Relaxed surfaces of Gd2Pd2O7 (P21)

Miller indices refer to the conventional cell with roughly a = 7.7 Å, b = 5.5 Å, c = 12.9 Å, beta = 98.5°. A slab's termination, or an adsorbate's site, needn't be the most stable one. Unless it was free, the lattice is the bulk crystal's, which may come from another functional.

A (012) slab (24 Gd, 84 O and 24 Pd atoms, net moment 1.7 μB), relaxed in r2SCAN with the first 56 atoms held:
132
Lattice="7.6443 0 0 -1.8886 16.9391 0 0 0 28.2473" pbc="T T F"
Pd 3.818 0.233 11.856
Pd -0.003 0.259 11.857
O 5.744 3.508 11.91
O 1.368 11.309 11.899
O 6.336 11.288 11.864
O 0.025 13.801 11.851
O 3.838 9.978 12.092
Pd 1.938 13.21 12.082
Pd 5.759 13.204 12.056
O 0.018 16.76 12.235
O 2.361 15.226 12.371
O 5.327 15.238 12.353
Pd 1.964 9.435 12.486
Pd 5.699 9.404 12.475
O 3.849 12.914 12.557
O 2.115 7.51 12.867
O 0.012 9.1 13.035
O 5.492 7.599 13.087
O 0.263 3.736 13.395
O 3.641 3.968 13.442
O 4.388 0.766 13.69
O 7.063 0.804 13.704
Gd 0.026 15.133 13.768
Gd 3.838 6.289 13.853
Gd -0.056 6.893 13.935
Gd 0.015 11.304 13.879
O 1.506 13.065 14.09
O 6.185 13.081 14.075
Gd 3.852 15.76 14.063
Gd 5.811 3.034 14.246
O 2.178 10.189 14.335
O 5.522 10.216 14.302
Gd 3.841 11.71 14.441
O 5.888 5.369 14.747
Gd 1.918 3.226 14.824
O 1.739 5.544 14.773
O 1.918 0.823 15.033
O -1.655 15.547 15.211
O 1.689 15.519 15.242
O 3.842 13.841 15.393
Pd 3.791 0.537 15.641
Pd 0.057 0.554 15.669
O 4.017 2.46 15.727
O -0.133 2.519 15.894
O 6.336 7.84 16.026
O 0.025 10.353 16.012
Pd 1.929 13.724 16.017
Pd 5.753 13.75 16.018
O 5.744 0.059 16.071
O 1.368 7.861 16.06
Pd 1.938 9.762 16.243
Pd 5.759 9.756 16.217
O 3.838 6.53 16.253
O 0.018 13.312 16.396
O 2.361 11.778 16.532
O 5.327 11.789 16.514
O 3.858 12.845 7.588
O -1.43 14.67 7.803
O 1.545 14.649 7.862
O 1.933 0.249 8.007
Pd 2.037 12.739 8.215
Pd 5.653 12.747 8.228
Pd 1.952 16.631 8.153
Pd 5.784 16.629 8.161
O -0.149 1.644 8.319
O 4.027 1.61 8.328
O 3.869 16.09 8.311
O 2.119 10.901 8.723
O 5.592 10.866 8.756
O 0.022 12.506 8.793
O 0.097 7.25 9.192
Gd 1.925 2.203 9.322
O 3.816 7.514 9.452
O 4.438 4.189 9.59
O 6.978 4.33 9.649
Gd 0.02 14.64 9.626
Gd 5.77 2.287 9.665
Gd 3.878 9.646 9.715
Gd -0.025 10.494 9.953
O 5.501 13.548 10.144
O -1.62 16.275 10.062
O 1.685 16.254 10.055
Gd 5.738 6.495 10.205
O 2.194 13.546 10.175
Gd 3.849 15.133 10.369
Gd 1.995 6.716 10.588
O 6 8.85 10.596
O 1.694 8.993 10.595
O 1.912 4.261 10.747
O 0.276 2.044 11.004
O 3.523 1.993 11.026
O 5.731 0.402 11.196
Pd -0.005 4.023 11.499
Pd 3.837 3.957 11.461
O 3.996 5.87 11.612
O -0.144 5.977 11.778
Pd 1.939 6.006 16.678
Pd 5.721 5.985 16.682
O 3.849 9.558 16.769
O 2.129 4.071 17.027
O 0.017 5.609 17.244
O 5.487 4.238 17.374
O 0.303 0.513 17.585
O 3.534 0.526 17.579
O 2.606 14.264 17.798
O 5.082 14.286 17.806
Gd 0.022 11.579 17.944
Gd 3.797 2.82 18.03
Gd 0.024 7.812 18.045
Gd 0 3.042 18.052
O 1.525 9.641 18.222
O 6.18 9.661 18.191
Gd 3.818 8.106 18.432
Gd 3.846 12.034 18.351
Gd 3.869 16.747 18.433
O 5.604 6.835 18.509
O 2.081 6.776 18.559
O 5.785 1.977 18.796
Gd 1.888 0.047 19.125
O 1.869 2.248 19.177
O 1.696 12.217 19.36
O 5.993 12.212 19.358
Pd 1.942 14.225 19.641
Pd 5.749 14.216 19.649
O 0.023 14.648 19.777
O 3.843 10.183 19.913
O 2.135 16.136 19.864
O 5.556 16.128 19.886
O 3.845 13.671 20.067
Pd 1.832 10.466 20.411
Pd 5.845 10.469 20.417
O 0.019 10.286 20.953
